Relaxed structures from a DFT study of the bcc Mo(110) / 7.8 F atoms per nm² / fcc Cu(111) junction

They can include metastable forms and reference structures, such as a clean host or a free molecule. Learned potentials proposed many of the starting structures, and made any amorphous part.

One of the parted halves (F5Mo55), relaxed in r2SCAN with the first 22 atoms held:
60
Lattice="6.7784 0 0 -0.1807 11.416 0 0 0 33" pbc="T T F"
Mo 2.149 0.519 6.5
Mo 6.446 1.557 6.5
Mo 3.964 2.595 6.5
Mo 1.483 3.632 6.5
Mo 5.78 4.67 6.5
Mo 3.299 5.708 6.5
Mo 0.818 6.746 6.5
Mo 5.115 7.784 6.5
Mo 2.633 8.821 6.5
Mo 0.152 9.859 6.5
Mo 4.449 10.897 6.5
Mo 0 0 8.729
Mo 4.297 1.038 8.729
Mo 1.816 2.076 8.729
Mo 6.113 3.113 8.729
Mo 3.632 4.151 8.729
Mo 1.15 5.189 8.729
Mo 5.447 6.227 8.729
Mo 2.966 7.265 8.729
Mo 0.485 8.303 8.729
Mo 4.782 9.34 8.729
Mo 2.301 10.378 8.729
Mo 3.966 2.588 10.95
Mo 2.158 0.525 10.959
Mo 6.442 1.563 10.951
Mo 1.474 3.633 10.96
Mo 5.788 4.684 10.965
Mo 3.294 5.703 10.969
Mo 0.819 6.743 10.965
Mo 5.11 7.783 10.964
Mo 2.638 8.821 10.961
Mo 0.155 9.855 10.957
Mo 4.451 10.89 10.954
Mo 4.317 1.05 13.207
Mo 1.811 2.069 13.198
Mo 6.103 3.11 13.205
Mo 3.621 4.175 13.163
Mo 5.466 6.234 13.221
Mo 2.969 7.259 13.213
Mo 0.468 8.295 13.195
Mo 4.79 9.336 13.228
Mo 2.329 10.377 13.206
Mo -0.178 11.405 13.152
Mo 1.145 5.181 13.258
Mo 2.067 0.492 15.315
Mo 3.911 2.572 15.338
Mo 5.605 4.52 15.321
Mo 3.365 5.708 15.34
Mo 2.601 8.77 15.314
Mo 0.214 9.961 15.256
Mo 6.494 1.541 15.362
Mo 1.543 3.634 15.368
Mo 5.083 7.662 15.438
Mo 4.592 10.986 15.383
Mo 0.856 6.945 15.451
F 3.494 0.883 16.831
F 0.022 3.31 16.826
F 1.826 5.367 16.785
F 4.091 9.273 16.764
F 6.351 7.283 17.084

One of the parted halves (Cu63F), relaxed in r2SCAN with the first 28 atoms held:
64
Lattice="6.7784 0 0 -0.1807 11.416 0 0 0 33" pbc="T T F"
Cu 2.47 0.073 23.739
Cu 0.036 0.889 23.739
Cu 4.38 1.704 23.739
Cu 1.947 2.519 23.739
Cu 6.291 3.335 23.739
Cu 3.858 4.15 23.739
Cu 1.424 4.966 23.739
Cu 5.768 5.781 23.739
Cu 3.335 6.597 23.739
Cu 0.901 7.412 23.739
Cu 5.246 8.227 23.739
Cu 2.812 9.043 23.739
Cu 0.378 9.858 23.739
Cu 4.723 10.674 23.739
Cu 5.383 0.654 25.804
Cu 2.95 1.469 25.804
Cu 0.516 2.285 25.804
Cu 4.86 3.1 25.804
Cu 2.427 3.916 25.804
Cu -0.007 4.731 25.804
Cu 4.338 5.547 25.804
Cu 1.904 6.362 25.804
Cu 6.248 7.177 25.804
Cu 3.815 7.993 25.804
Cu 1.381 8.808 25.804
Cu 5.726 9.624 25.804
Cu 3.292 10.439 25.804
Cu 0.858 11.255 25.804
F 0.36 5.907 16.382
Cu 1.437 4.843 17.585
Cu 5.7 5.638 17.632
Cu 6.713 0.828 17.719
Cu 4.314 1.608 17.692
Cu 1.883 2.399 17.675
Cu 6.221 3.198 17.652
Cu 3.804 4.008 17.665
Cu 5.302 0.494 19.648
Cu 2.88 1.312 19.644
Cu 2.341 3.843 19.632
Cu -0.069 4.655 19.642
Cu 4.264 5.49 19.573
Cu 1.847 6.291 19.619
Cu 6.186 7.101 19.624
Cu 3.767 7.903 19.618
Cu 1.33 8.703 19.64
Cu 5.683 9.521 19.605
Cu 3.235 10.316 19.613
Cu 0.814 11.116 19.612
Cu 0.459 2.156 19.68
Cu 4.794 2.994 19.683
Cu 3.894 0.31 21.697
Cu 1.458 1.123 21.701
Cu 5.797 1.94 21.704
Cu 3.352 2.761 21.683
Cu 0.926 3.575 21.691
Cu 5.272 4.395 21.688
Cu 2.856 5.204 21.676
Cu 0.417 6.023 21.691
Cu 4.758 6.832 21.682
Cu 2.334 7.648 21.678
Cu -0.107 8.467 21.678
Cu 4.246 9.282 21.672
Cu 1.81 10.099 21.681
Cu 6.154 10.911 21.689

One of the parted halves (F6Mo55), relaxed in r2SCAN with the first 22 atoms held:
61
Lattice="6.7784 0 0 -0.1807 11.416 0 0 0 33" pbc="T T F"
Mo 2.149 0.519 6.5
Mo 6.446 1.557 6.5
Mo 3.964 2.595 6.5
Mo 1.483 3.632 6.5
Mo 5.78 4.67 6.5
Mo 3.299 5.708 6.5
Mo 0.818 6.746 6.5
Mo 5.115 7.784 6.5
Mo 2.633 8.821 6.5
Mo 0.152 9.859 6.5
Mo 4.449 10.897 6.5
Mo 0 0 8.729
Mo 4.297 1.038 8.729
Mo 1.816 2.076 8.729
Mo 6.113 3.113 8.729
Mo 3.632 4.151 8.729
Mo 1.15 5.189 8.729
Mo 5.447 6.227 8.729
Mo 2.966 7.265 8.729
Mo 0.485 8.303 8.729
Mo 4.782 9.34 8.729
Mo 2.301 10.378 8.729
Mo 2.149 0.518 10.959
Mo 6.44 1.566 10.952
Mo 3.966 2.603 10.956
Mo 1.476 3.631 10.955
Mo 5.777 4.672 10.954
Mo 3.306 5.72 10.964
Mo 0.817 6.748 10.959
Mo 5.117 7.783 10.969
Mo 2.628 8.822 10.96
Mo 0.156 9.868 10.961
Mo 4.454 10.896 10.955
Mo 1.164 5.179 13.144
Mo 4.296 1.039 13.184
Mo 1.81 2.069 13.199
Mo 6.129 3.102 13.232
Mo 3.652 4.151 13.197
Mo 5.482 6.229 13.239
Mo 2.999 7.267 13.235
Mo 0.495 8.29 13.207
Mo 4.759 9.331 13.181
Mo 2.312 10.376 13.208
Mo -0.149 11.409 13.21
Mo 0.116 9.824 15.246
Mo 3.925 2.54 15.314
Mo 1.564 3.723 15.296
Mo 5.926 4.719 15.343
Mo 3.199 5.641 15.31
Mo 4.509 10.98 15.26
Mo 2.227 0.699 15.448
Mo 6.378 1.49 15.413
Mo 0.872 6.762 15.385
Mo 2.661 8.824 15.396
Mo 5.165 7.964 15.503
F 4.674 5.853 16.75
F 1.567 10.192 16.734
F 5.379 3.009 16.785
F 0.94 1.375 17.003
F 6.648 7.531 17.031
F 3.871 8.517 17.067

One of the parted halves (Cu63), relaxed in r2SCAN with the first 28 atoms held:
63
Lattice="6.7784 0 0 -0.1807 11.416 0 0 0 33" pbc="T T F"
Cu 2.47 0.073 23.739
Cu 0.036 0.889 23.739
Cu 4.38 1.704 23.739
Cu 1.947 2.519 23.739
Cu 6.291 3.335 23.739
Cu 3.858 4.15 23.739
Cu 1.424 4.966 23.739
Cu 5.768 5.781 23.739
Cu 3.335 6.597 23.739
Cu 0.901 7.412 23.739
Cu 5.246 8.227 23.739
Cu 2.812 9.043 23.739
Cu 0.378 9.858 23.739
Cu 4.723 10.674 23.739
Cu 5.383 0.654 25.804
Cu 2.95 1.469 25.804
Cu 0.516 2.285 25.804
Cu 4.86 3.1 25.804
Cu 2.427 3.916 25.804
Cu -0.007 4.731 25.804
Cu 4.338 5.547 25.804
Cu 1.904 6.362 25.804
Cu 6.248 7.177 25.804
Cu 3.815 7.993 25.804
Cu 1.381 8.808 25.804
Cu 5.726 9.624 25.804
Cu 3.292 10.439 25.804
Cu 0.858 11.255 25.804
Cu 6.229 3.227 17.596
Cu 3.791 4.043 17.65
Cu 6.703 0.853 17.711
Cu 4.319 1.643 17.686
Cu 1.886 2.4 17.658
Cu 1.359 4.799 17.677
Cu 5.748 5.598 17.702
Cu 5.3 0.502 19.639
Cu 2.88 1.317 19.634
Cu 4.244 5.501 19.609
Cu 1.844 6.297 19.589
Cu 6.193 7.107 19.6
Cu 3.767 7.911 19.617
Cu 1.33 8.712 19.635
Cu 5.68 9.525 19.604
Cu 3.234 10.321 19.614
Cu 0.81 11.124 19.603
Cu 0.459 2.162 19.673
Cu 4.799 3 19.675
Cu 2.377 3.824 19.665
Cu -0.064 4.65 19.674
Cu 3.895 0.312 21.694
Cu 1.46 1.122 21.699
Cu 5.798 1.941 21.7
Cu 3.359 2.755 21.696
Cu 0.93 3.574 21.694
Cu 5.27 4.397 21.69
Cu 2.846 5.213 21.686
Cu 0.418 6.03 21.691
Cu 4.765 6.839 21.679
Cu 2.333 7.652 21.674
Cu -0.106 8.47 21.675
Cu 4.246 9.286 21.673
Cu 1.808 10.102 21.678
Cu 6.155 10.915 21.685

One of the parted halves (Cu7F6Mo55), relaxed in r2SCAN with the first 22 atoms held:
68
Lattice="6.7784 0 0 -0.1807 11.416 0 0 0 33" pbc="T T F"
Mo 2.149 0.519 6.5
Mo 6.446 1.557 6.5
Mo 3.964 2.595 6.5
Mo 1.483 3.632 6.5
Mo 5.78 4.67 6.5
Mo 3.299 5.708 6.5
Mo 0.818 6.746 6.5
Mo 5.115 7.784 6.5
Mo 2.633 8.821 6.5
Mo 0.152 9.859 6.5
Mo 4.449 10.897 6.5
Mo 0 0 8.729
Mo 4.297 1.038 8.729
Mo 1.816 2.076 8.729
Mo 6.113 3.113 8.729
Mo 3.632 4.151 8.729
Mo 1.15 5.189 8.729
Mo 5.447 6.227 8.729
Mo 2.966 7.265 8.729
Mo 0.485 8.303 8.729
Mo 4.782 9.34 8.729
Mo 2.301 10.378 8.729
Mo 2.154 0.508 10.948
Mo 6.45 1.55 10.941
Mo 3.965 2.585 10.935
Mo 1.485 3.629 10.937
Mo 5.78 4.677 10.945
Mo 3.29 5.711 10.959
Mo 0.814 6.746 10.964
Mo 5.118 7.784 10.983
Mo 2.635 8.818 10.996
Mo 0.15 9.849 10.987
Mo 4.452 10.886 10.963
Mo 6.101 3.106 13.128
Mo 3.623 4.174 13.143
Mo 0.014 0.002 13.173
Mo 4.289 1.035 13.158
Mo 1.81 2.064 13.154
Mo 1.139 5.191 13.181
Mo 5.44 6.234 13.202
Mo 2.969 7.269 13.222
Mo 2.315 10.372 13.236
Mo 0.469 8.311 13.262
Mo 4.761 9.33 13.3
Mo 6.436 1.513 15.312
Mo 3.977 2.551 15.312
Mo 1.476 3.59 15.284
Mo 5.719 4.6 15.3
Mo 3.291 5.678 15.346
Mo 2.107 0.521 15.413
Mo 0.833 6.731 15.372
Mo 0.185 9.891 15.398
Mo 4.488 10.989 15.371
Mo 5.06 7.633 15.549
Mo 2.549 8.647 15.545
F 5.426 9.672 16.774
F 3.058 10.705 16.826
F 3.686 7.925 17.131
F 1.206 9.183 17.063
F 6.398 7.314 17.185
Cu 2.142 2.35 17.401
Cu 6.488 3.181 17.365
Cu 3.945 4.013 17.373
Cu 1.551 4.907 17.365
Cu 0.347 0.658 17.564
Cu 4.623 1.536 17.571
Cu 5.835 5.461 17.684
F 5.707 0.573 18.855

One of the parted halves (Cu56), relaxed in r2SCAN with the first 28 atoms held:
56
Lattice="6.7784 0 0 -0.1807 11.416 0 0 0 33" pbc="T T F"
Cu 2.47 0.073 23.739
Cu 0.036 0.889 23.739
Cu 4.38 1.704 23.739
Cu 1.947 2.519 23.739
Cu 6.291 3.335 23.739
Cu 3.858 4.15 23.739
Cu 1.424 4.966 23.739
Cu 5.768 5.781 23.739
Cu 3.335 6.597 23.739
Cu 0.901 7.412 23.739
Cu 5.246 8.227 23.739
Cu 2.812 9.043 23.739
Cu 0.378 9.858 23.739
Cu 4.723 10.674 23.739
Cu 5.383 0.654 25.804
Cu 2.95 1.469 25.804
Cu 0.516 2.285 25.804
Cu 4.86 3.1 25.804
Cu 2.427 3.916 25.804
Cu -0.007 4.731 25.804
Cu 4.338 5.547 25.804
Cu 1.904 6.362 25.804
Cu 6.248 7.177 25.804
Cu 3.815 7.993 25.804
Cu 1.381 8.808 25.804
Cu 5.726 9.624 25.804
Cu 3.292 10.439 25.804
Cu 0.858 11.255 25.804
Cu 5.317 0.543 19.653
Cu 2.884 1.359 19.652
Cu 0.45 2.174 19.651
Cu 4.795 2.99 19.653
Cu 2.362 3.805 19.653
Cu -0.072 4.621 19.653
Cu 4.274 5.436 19.654
Cu 1.838 6.252 19.653
Cu 6.183 7.067 19.654
Cu 3.75 7.882 19.654
Cu 1.316 8.698 19.652
Cu 5.661 9.514 19.652
Cu 3.227 10.329 19.653
Cu 0.793 11.144 19.652
Cu 3.892 0.311 21.691
Cu 1.458 1.127 21.691
Cu 5.803 1.942 21.691
Cu 3.37 2.757 21.691
Cu 0.935 3.573 21.691
Cu 5.281 4.388 21.692
Cu 2.847 5.204 21.693
Cu 0.413 6.019 21.693
Cu 4.757 6.834 21.693
Cu 2.324 7.65 21.692
Cu -0.11 8.466 21.691
Cu 4.236 9.281 21.692
Cu 1.8 10.096 21.691
Cu 6.146 10.912 21.691

One of the parted halves (CuF6Mo55), relaxed in r2SCAN with the first 22 atoms held:
62
Lattice="6.7784 0 0 -0.1807 11.416 0 0 0 33" pbc="T T F"
Mo 2.149 0.519 6.5
Mo 6.446 1.557 6.5
Mo 3.964 2.595 6.5
Mo 1.483 3.632 6.5
Mo 5.78 4.67 6.5
Mo 3.299 5.708 6.5
Mo 0.818 6.746 6.5
Mo 5.115 7.784 6.5
Mo 2.633 8.821 6.5
Mo 0.152 9.859 6.5
Mo 4.449 10.897 6.5
Mo 0 0 8.729
Mo 4.297 1.038 8.729
Mo 1.816 2.076 8.729
Mo 6.113 3.113 8.729
Mo 3.632 4.151 8.729
Mo 1.15 5.189 8.729
Mo 5.447 6.227 8.729
Mo 2.966 7.265 8.729
Mo 0.485 8.303 8.729
Mo 4.782 9.34 8.729
Mo 2.301 10.378 8.729
Mo 1.479 3.636 10.95
Mo 2.156 0.515 10.958
Mo 6.444 1.557 10.955
Mo 3.964 2.607 10.957
Mo 5.775 4.667 10.955
Mo 3.3 5.716 10.956
Mo 0.819 6.754 10.968
Mo 5.111 7.779 10.966
Mo 2.642 8.825 10.967
Mo 0.144 9.861 10.955
Mo 4.453 10.902 10.957
Mo 1.156 5.211 13.148
Mo 4.333 1.037 13.219
Mo 1.806 2.076 13.168
Mo 6.106 3.107 13.23
Mo 3.661 4.142 13.224
Mo 5.434 6.218 13.194
Mo 0.528 8.298 13.198
Mo 4.789 9.336 13.202
Mo 2.273 10.35 13.168
Mo -0.175 11.408 13.211
Mo 2.988 7.253 13.253
Mo 2.204 0.604 15.253
Mo 1.479 3.647 15.28
Mo 0.752 6.677 15.288
Mo 4.408 10.875 15.269
Mo 3.885 2.498 15.387
Mo 5.858 4.815 15.398
Mo 3.276 5.592 15.395
Mo 5.233 7.913 15.35
Mo 0.139 9.812 15.436
Mo 6.527 1.701 15.477
Mo 2.686 8.983 15.5
F 2.2 6.991 16.737
F 5.834 11.165 16.786
F 5.209 2.402 16.993
F 4.592 5.257 17.009
F 4.17 8.549 17.012
F 1.4 9.602 17.067
Cu 1.879 2.169 17.291

One of the parted halves (Cu62), relaxed in r2SCAN with the first 28 atoms held:
62
Lattice="6.7784 0 0 -0.1807 11.416 0 0 0 33" pbc="T T F"
Cu 2.47 0.073 23.739
Cu 0.036 0.889 23.739
Cu 4.38 1.704 23.739
Cu 1.947 2.519 23.739
Cu 6.291 3.335 23.739
Cu 3.858 4.15 23.739
Cu 1.424 4.966 23.739
Cu 5.768 5.781 23.739
Cu 3.335 6.597 23.739
Cu 0.901 7.412 23.739
Cu 5.246 8.227 23.739
Cu 2.812 9.043 23.739
Cu 0.378 9.858 23.739
Cu 4.723 10.674 23.739
Cu 5.383 0.654 25.804
Cu 2.95 1.469 25.804
Cu 0.516 2.285 25.804
Cu 4.86 3.1 25.804
Cu 2.427 3.916 25.804
Cu -0.007 4.731 25.804
Cu 4.338 5.547 25.804
Cu 1.904 6.362 25.804
Cu 6.248 7.177 25.804
Cu 3.815 7.993 25.804
Cu 1.381 8.808 25.804
Cu 5.726 9.624 25.804
Cu 3.292 10.439 25.804
Cu 0.858 11.255 25.804
Cu 4.268 1.657 17.727
Cu 1.892 2.425 17.701
Cu 6.22 3.187 17.671
Cu 3.792 4.052 17.665
Cu 1.346 4.792 17.689
Cu 5.748 5.585 17.714
Cu 5.339 0.516 19.611
Cu 4.244 5.496 19.623
Cu 1.845 6.294 19.594
Cu 6.198 7.101 19.604
Cu 3.766 7.91 19.624
Cu 1.335 8.715 19.644
Cu 5.679 9.516 19.644
Cu 3.253 10.331 19.616
Cu 0.806 11.129 19.622
Cu 2.871 1.307 19.659
Cu 0.447 2.123 19.651
Cu 4.805 2.979 19.689
Cu 2.371 3.818 19.683
Cu -0.061 4.638 19.688
Cu 3.905 0.312 21.695
Cu 1.46 1.121 21.702
Cu 5.804 1.937 21.706
Cu 3.36 2.754 21.706
Cu 0.928 3.569 21.702
Cu 5.27 4.392 21.694
Cu 2.845 5.209 21.692
Cu 0.418 6.025 21.695
Cu 4.766 6.837 21.684
Cu 2.333 7.647 21.678
Cu -0.1 8.465 21.685
Cu 4.243 9.282 21.684
Cu 1.815 10.101 21.68
Cu 6.154 10.915 21.681
